Relaxed surfaces of Ti9N10 (Cmmm)

Miller indices refer to the conventional cell with roughly a = 4.2 Å, b = 21.1 Å, c = 4.2 Å. A slab's termination, or an adsorbate's site, needn't be the most stable one. Unless it was free, the lattice is the bulk crystal's, which may come from another functional.

A (001) slab (20 N and 18 Ti atoms), relaxed in RPBE with the first 19 atoms held:
38
Lattice="4.2291 0 0 -2.1146 10.7318 0 0 0 21.0406" pbc="T T F"
N 0 0 5.888
N 0 4.268 6.044
N 2.115 6.464 6.044
N 2.115 2.121 6.083
N 0 8.61 6.083
Ti 0 2.043 6.244
Ti 2.115 4.261 6.233
Ti 0 6.471 6.233
Ti 2.115 8.688 6.244
Ti 2.115 0 6.251
N 2.115 0 8.214
Ti 2.115 1.965 8.214
N 0 2.228 8.214
Ti 0 4.28 8.214
N 2.115 4.273 8.214
N 0 6.459 8.214
Ti 2.115 6.452 8.214
N 2.115 8.503 8.214
Ti 0 8.767 8.214
N 0 0 10.29
Ti 2.115 0 10.296
Ti 0 1.944 10.318
Ti 2.115 4.274 10.278
Ti 0 6.458 10.278
Ti 2.115 8.787 10.318
N 2.115 2.092 10.378
N 0 4.277 10.355
N 2.115 6.454 10.355
N 0 8.64 10.378
Ti 0 4.238 12.316
Ti 2.115 6.494 12.316
N 2.115 0 12.424
Ti 2.115 1.917 12.365
N 0 2.286 12.423
N 2.115 8.445 12.423
Ti 0 8.815 12.365
N 2.115 4.305 12.456
N 0 6.427 12.456

A (001) slab (20 N and 18 Ti atoms), relaxed in RPBE with the first 19 atoms held:
38
Lattice="4.2291 0 0 -2.1146 10.7318 0 0 0 21.0406" pbc="T T F"
N 2.115 0 6.116
N 0 2.287 6.123
N 2.115 4.299 6.083
N 0 6.433 6.083
N 2.115 8.445 6.123
Ti 2.115 1.919 6.19
Ti 0 4.234 6.229
Ti 2.115 6.498 6.229
Ti 0 8.812 6.19
N 0 0 8.214
Ti 2.115 0 8.214
Ti 0 1.955 8.214
N 2.115 2.105 8.214
N 0 4.289 8.214
Ti 2.115 4.264 8.214
N 2.115 6.442 8.214
Ti 0 6.468 8.214
N 0 8.627 8.214
Ti 2.115 8.777 8.214
Ti 2.115 2.018 10.29
Ti 0 4.331 10.297
Ti 2.114 6.4 10.297
Ti 0 8.714 10.29
N 2.115 0 10.377
N 0 2.195 10.355
N 2.115 4.239 10.363
N 0 6.493 10.363
N 2.115 8.537 10.355
Ti 2.115 0 12.285
Ti 0 2.037 12.294
Ti 2.114 4.248 12.322
Ti 0 6.484 12.322
Ti 2.115 8.695 12.294
N 2.115 2.127 12.455
N 0 4.274 12.497
N 2.115 6.458 12.497
N 0 8.605 12.455
N 0 0 12.658

A (001) slab with H added as an adsorbate (1 H, 40 N and 36 Ti atoms), relaxed in RPBE with the first 38 atoms held:
77
Lattice="8.4583 0 0 -2.1146 10.7318 0 0 0 21.0406" pbc="T T F"
N 0 0 5.888
N 4.229 0 5.888
N 0 4.268 6.044
N 4.229 4.268 6.044
N 2.115 6.464 6.044
N 6.344 6.464 6.044
N 2.115 2.121 6.083
N 6.344 2.121 6.083
N 0 8.61 6.083
N 4.229 8.61 6.083
Ti 0 2.043 6.244
Ti 4.229 2.043 6.244
Ti 2.115 4.261 6.233
Ti 6.344 4.261 6.233
Ti 0 6.471 6.233
Ti 4.229 6.471 6.233
Ti 2.115 8.688 6.244
Ti 6.344 8.688 6.244
Ti 2.115 0 6.251
Ti 6.344 0 6.251
N 2.115 0 8.214
N 6.344 0 8.214
Ti 2.115 1.965 8.214
Ti 6.344 1.965 8.214
N 0 2.228 8.214
N 4.229 2.228 8.214
Ti 0 4.28 8.214
N 2.115 4.273 8.214
Ti 4.229 4.28 8.214
N 6.344 4.273 8.214
N 0 6.459 8.214
Ti 2.115 6.452 8.214
N 4.229 6.459 8.214
Ti 6.344 6.452 8.214
N 2.115 8.503 8.214
N 6.344 8.503 8.214
Ti 0 8.767 8.214
Ti 4.229 8.767 8.214
N 0.02 0.001 10.325
Ti 2.124 0 10.278
Ti 6.337 0 10.289
Ti 0 1.947 10.312
Ti 4.23 1.951 10.323
Ti 2.113 4.299 10.267
Ti 6.342 4.292 10.267
Ti 0.003 6.435 10.266
Ti 4.225 6.438 10.266
Ti 2.116 8.775 10.322
Ti 6.344 8.791 10.311
N 2.106 10.73 10.312
N 2.107 2.105 10.375
N 6.343 2.094 10.378
N -0.005 4.273 10.357
N 4.229 4.267 10.357
N 2.116 6.465 10.36
N 6.337 6.459 10.355
N -0.006 8.626 10.375
N 4.23 8.639 10.378
Ti 2.046 2.079 12.35
Ti 4.236 4.227 12.315
Ti -0.034 4.278 12.311
Ti 2.14 6.492 12.317
Ti 6.291 6.472 12.309
Ti -0.06 8.647 12.349
N 6.34 0.001 12.437
Ti 6.34 1.917 12.365
N 0.026 2.289 12.427
N 4.254 2.288 12.424
N 2.135 8.436 12.424
N 6.375 8.453 12.427
Ti 4.221 8.815 12.364
N 2.123 4.259 12.476
N 6.357 4.318 12.47
N 4.238 6.429 12.473
N 0.01 6.461 12.475
N 0.125 10.73 12.536
H 3.257 0 12.739

A (001) slab with H added as an adsorbate (1 H, 40 N and 36 Ti atoms), relaxed in RPBE with the first 38 atoms held:
77
Lattice="8.4583 0 0 -2.1146 10.7318 0 0 0 21.0406" pbc="T T F"
N 2.115 0 6.116
N 6.344 0 6.116
N 0 2.287 6.123
N 4.229 2.287 6.123
N 2.115 4.299 6.083
N 6.344 4.299 6.083
N 0 6.433 6.083
N 4.229 6.433 6.083
N 2.115 8.445 6.123
N 6.344 8.445 6.123
Ti 2.115 1.919 6.19
Ti 6.344 1.919 6.19
Ti 0 4.234 6.229
Ti 4.229 4.234 6.229
Ti 2.115 6.498 6.229
Ti 6.344 6.498 6.229
Ti 0 8.812 6.19
Ti 4.229 8.812 6.19
N 0 0 8.214
Ti 2.115 0 8.214
N 4.229 0 8.214
Ti 6.344 0 8.214
Ti 0 1.955 8.214
Ti 4.229 1.955 8.214
N 2.115 2.105 8.214
N 6.344 2.105 8.214
N 0 4.289 8.214
Ti 2.115 4.264 8.214
N 4.229 4.289 8.214
Ti 6.344 4.264 8.214
N 2.115 6.442 8.214
N 6.344 6.442 8.214
Ti 0 6.468 8.214
Ti 4.229 6.468 8.214
N 0 8.627 8.214
N 4.229 8.627 8.214
Ti 2.115 8.777 8.214
Ti 6.344 8.777 8.214
Ti 2.121 2.018 10.293
Ti 6.337 2.02 10.293
N 4.229 2.199 10.348
Ti -0.006 4.341 10.285
Ti 4.235 4.336 10.281
Ti 2.108 6.396 10.281
Ti 6.349 6.39 10.285
N 2.115 8.532 10.348
Ti 0.007 8.712 10.293
Ti 4.222 8.714 10.293
N 2.106 0 10.399
N 6.353 0 10.398
N 0 2.205 10.362
N 2.119 4.239 10.362
N 6.34 4.239 10.362
N 0.003 6.493 10.362
N 4.225 6.492 10.362
N 6.344 8.526 10.362
Ti 2.213 0 12.293
Ti 6.245 -0.001 12.293
Ti 4.231 2.09 12.292
Ti -0.004 2.184 12.294
Ti 2.143 4.26 12.318
Ti 6.316 4.272 12.322
Ti 0.028 6.459 12.322
Ti 4.201 6.471 12.318
Ti 6.348 8.548 12.293
Ti 2.112 8.641 12.292
N 2.108 2.132 12.465
N 6.35 2.135 12.465
N 0.001 4.249 12.506
N 4.228 4.273 12.51
N 2.116 6.458 12.51
N 6.343 6.482 12.506
N -0.006 8.596 12.465
N 4.236 8.599 12.465
N 4.229 0 12.659
N 0 0 12.917
H 0 0 13.952
